Relaxed structures: Pm-3m KMgF3(110) on F-43m SiGe(110)

1 cell of KMgF3(110) on 1 of SiGe(110), with [001] along [1-10]; the film is strained by −1.0% and −1.0% in the plane and +0.8% along its normal. The learned potential PET-MAD placed the film on the substrate, for up to three pairs of terminations. DFT then relaxed up to 6 Å on each side of the interface, with the rest of the substrate held and the rest of the film rigid, and the same atoms of each slab alone.

The strained slab of Pm-3m KMgF3(110) alone (21 F, 7 K and 7 Mg atoms), relaxed in r2SCAN+rVV10:
35
Lattice="3.9106 0 0 0 5.5305 0 0 0 33.6" pbc="T T F"
F 2.437 3.276 7.133
K 0.482 2.053 8.137
F 0.482 4.923 8.281
Mg 2.437 4.642 8.398
F 2.437 0.672 9.601
F 2.437 3.431 9.88
Mg 2.438 1.941 11.143
F 0.482 1.929 11.152
K 0.482 4.728 11.181
F 2.438 0.526 12.533
F 2.438 3.288 12.604
K 0.483 1.934 13.983
F 0.483 4.699 13.983
Mg 2.438 4.699 13.983
F 2.438 0.552 15.391
F 2.438 3.317 15.391
F 0.483 1.934 16.799
Mg 2.438 1.934 16.799
K 0.483 4.699 16.799
F 2.438 0.552 18.206
F 2.438 3.317 18.206
K 0.483 1.934 19.614
F 0.483 4.699 19.614
Mg 2.438 4.699 19.614
F 2.438 0.552 21.022
F 2.438 3.317 21.022
F 0.484 1.924 22.438
Mg 2.44 1.943 22.449
K 0.483 4.73 22.41
F 2.437 3.413 23.736
F 2.437 0.666 23.981
Mg 2.438 4.648 25.194
F 0.483 4.934 25.317
K 0.482 2.063 25.458
F 2.436 3.301 26.485
